Relaxed crystal structures

BaLaAu3 (Cmcm), relaxed in r2SCAN:
{"group": "Cmcm", "cell": {"a": 4.169, "b": 29.153, "c": 4.664}, "sites": [["Ba", "4c", 0, 0.0722, 0.25], ["La", "4c", 0, 0.7976, 0.25], ["Au", "4c", 0, 0.3765, 0.25], ["Au", "4c", 0, 0.4732, 0.25], ["Au", "4c", 0, 0.6882, 0.25]]}

La2NiSi2 (Cmcm), relaxed in r2SCAN:
{"group": "Cmcm", "cell": {"a": 4.3, "b": 25.876, "c": 4.072}, "sites": [["La", "4c", 0, 0.0691, 0.25], ["La", "4c", 0, 0.8002, 0.25], ["Si", "4c", 0, 0.3825, 0.25], ["Si", "4c", 0, 0.4758, 0.25], ["Ni", "4c", 0, 0.6638, 0.25]]}

La2NiCu2 (Cmcm), relaxed in r2SCAN:
{"group": "Cmcm", "cell": {"a": 3.933, "b": 26.96, "c": 4.092}, "sites": [["La", "4c", 0, 0.0712, 0.25], ["La", "4c", 0, 0.7998, 0.25], ["Cu", "4c", 0, 0.3835, 0.25], ["Cu", "4c", 0, 0.4756, 0.25], ["Ni", "4c", 0, 0.6735, 0.25]]}

La2RhCu2 (Cmcm), relaxed in r2SCAN:
{"group": "Cmcm", "cell": {"a": 4.007, "b": 26.72, "c": 4.108}, "sites": [["La", "4c", 0, 0.0724, 0.25], ["La", "4c", 0, 0.7982, 0.25], ["Cu", "4c", 0, 0.3842, 0.25], ["Cu", "4c", 0, 0.4759, 0.25], ["Rh", "4c", 0, 0.6774, 0.25]]}

La2RuCu2 (Cmcm), relaxed in r2SCAN:
{"group": "Cmcm", "cell": {"a": 4.117, "b": 23.22, "c": 4.575}, "sites": [["La", "4c", 0, 0.0808, 0.25], ["La", "4c", 0, 0.7853, 0.25], ["Cu", "4c", 0, 0.3773, 0.25], ["Cu", "4c", 0, 0.4799, 0.25], ["Ru", "4c", 0, 0.6764, 0.25]]}

LaYNiGa2 (Cmcm), relaxed in r2SCAN:
{"group": "Cmcm", "cell": {"a": 4.295, "b": 23.642, "c": 4.25}, "sites": [["Y", "4c", 0, 0.0775, 0.25], ["La", "4c", 0, 0.7828, 0.25], ["Ga", "4c", 0, 0.3726, 0.25], ["Ga", "4c", 0, 0.4751, 0.25], ["Ni", "4c", 0, 0.6719, 0.25]]}

La2NiGa2 (Cmcm), relaxed in r2SCAN:
{"group": "Cmcm", "cell": {"a": 4.59, "b": 23.32, "c": 4.353}, "sites": [["La", "4c", 0, 0.0799, 0.25], ["La", "4c", 0, 0.7819, 0.25], ["Ga", "4c", 0, 0.3683, 0.25], ["Ga", "4c", 0, 0.4743, 0.25], ["Ni", "4c", 0, 0.6763, 0.25]]}

La2Ni2Si (Cmcm), relaxed in PBEsol:
{"group": "Cmcm", "cell": {"a": 4.117, "b": 26.014, "c": 3.909}, "sites": [["La", "4c", 0, 0.0654, 0.25], ["La", "4c", 0, 0.8009, 0.25], ["Si", "4c", 0, 0.3848, 0.25], ["Ni", "4c", 0, 0.4737, 0.25], ["Ni", "4c", 0, 0.6642, 0.25]]}

Ca2NiCu2 (Cmcm), relaxed in r2SCAN:
{"group": "Cmcm", "cell": {"a": 3.991, "b": 24.968, "c": 4.064}, "sites": [["Ca", "4c", 0, 0.0737, 0.25], ["Ca", "4c", 0, 0.7955, 0.25], ["Cu", "4c", 0, 0.3799, 0.25], ["Cu", "4c", 0, 0.4754, 0.25], ["Ni", "4c", 0, 0.6673, 0.25]]}

La2Ni3 (Cmcm), relaxed in r2SCAN:
{"group": "Cmcm", "cell": {"a": 4.022, "b": 25.275, "c": 4.061}, "sites": [["La", "4c", 0, 0.0686, 0.25], ["La", "4c", 0, 0.8017, 0.25], ["Ni", "4c", 0, 0.3838, 0.25], ["Ni", "4c", 0, 0.4766, 0.25], ["Ni", "4c", 0, 0.669, 0.25]]}

La2CoCu2 (Cmcm), relaxed in PBEsol:
{"group": "Cmcm", "cell": {"a": 3.898, "b": 26.042, "c": 3.991}, "sites": [["La", "4c", 0, 0.0746, 0.25], ["La", "4c", 0, 0.7959, 0.25], ["Cu", "4c", 0, 0.3804, 0.25], ["Cu", "4c", 0, 0.4745, 0.25], ["Co", "4c", 0, 0.676, 0.25]]}

Th2RhCu2 (Cmcm), relaxed in PBEsol:
{"group": "Cmcm", "cell": {"a": 3.848, "b": 26.523, "c": 4.009}, "sites": [["Th", "4c", 0, 0.07, 0.25], ["Th", "4c", 0, 0.8003, 0.25], ["Cu", "4c", 0, 0.3849, 0.25], ["Cu", "4c", 0, 0.4754, 0.25], ["Rh", "4c", 0, 0.6831, 0.25]]}

La2NiZn2 (Cmcm), relaxed in PBEsol:
{"group": "Cmcm", "cell": {"a": 3.915, "b": 24.888, "c": 4.484}, "sites": [["La", "4c", 0, 0.0825, 0.25], ["La", "4c", 0, 0.7866, 0.25], ["Zn", "4c", 0, 0.3766, 0.25], ["Zn", "4c", 0, 0.4775, 0.25], ["Ni", "4c", 0, 0.672, 0.25]]}

SrLaNiCu2 (Cmcm), relaxed in r2SCAN:
{"group": "Cmcm", "cell": {"a": 4.144, "b": 26.238, "c": 4.102}, "sites": [["Sr", "4c", 0, 0.0713, 0.25], ["La", "4c", 0, 0.7981, 0.25], ["Cu", "4c", 0, 0.3804, 0.25], ["Cu", "4c", 0, 0.4751, 0.25], ["Ni", "4c", 0, 0.6761, 0.25]]}

LaCeNiCu2 (Cmcm), relaxed in PBEsol:
{"group": "Cmcm", "cell": {"a": 3.788, "b": 26.252, "c": 3.967}, "sites": [["La", "4c", 0, 0.0736, 0.25], ["Ce", "4c", 0, 0.7968, 0.25], ["Cu", "4c", 0, 0.3788, 0.25], ["Cu", "4c", 0, 0.4737, 0.25], ["Ni", "4c", 0, 0.6847, 0.25]]}

La2Ni2Cu (Cmcm), relaxed in r2SCAN:
{"group": "Cmcm", "cell": {"a": 3.93, "b": 26.202, "c": 4.096}, "sites": [["La", "4c", 0, 0.0744, 0.25], ["La", "4c", 0, 0.8009, 0.25], ["Ni", "4c", 0, 0.3814, 0.25], ["Cu", "4c", 0, 0.4747, 0.25], ["Ni", "4c", 0, 0.6716, 0.25]]}

La2NiCu2 (C2/m), relaxed in r2SCAN:
{"group": "C2/m", "cell": {"a": 10.736, "b": 4.015, "c": 11.507, "beta": 117.96}, "sites": [["La", "4i", 0.0624, 0, 0.3607], ["La", "4i", 0.2029, 0, 0.1178], ["Ni", "4i", 0.2641, 0, 0.6864], ["Cu", "4i", 0.3747, 0, 0.4167], ["Cu", "4i", 0.4957, 0, 0.1142]]}

La2NiCu2 (Cmcm), relaxed in r2SCAN:
{"group": "Cmcm", "cell": {"a": 3.896, "b": 25.659, "c": 4.394}, "sites": [["La", "4c", 0, 0.0712, 0.25], ["La", "4c", 0, 0.8035, 0.25], ["Ni", "4c", 0, 0.3815, 0.25], ["Cu", "4c", 0, 0.4764, 0.25], ["Cu", "4c", 0, 0.6657, 0.25]]}
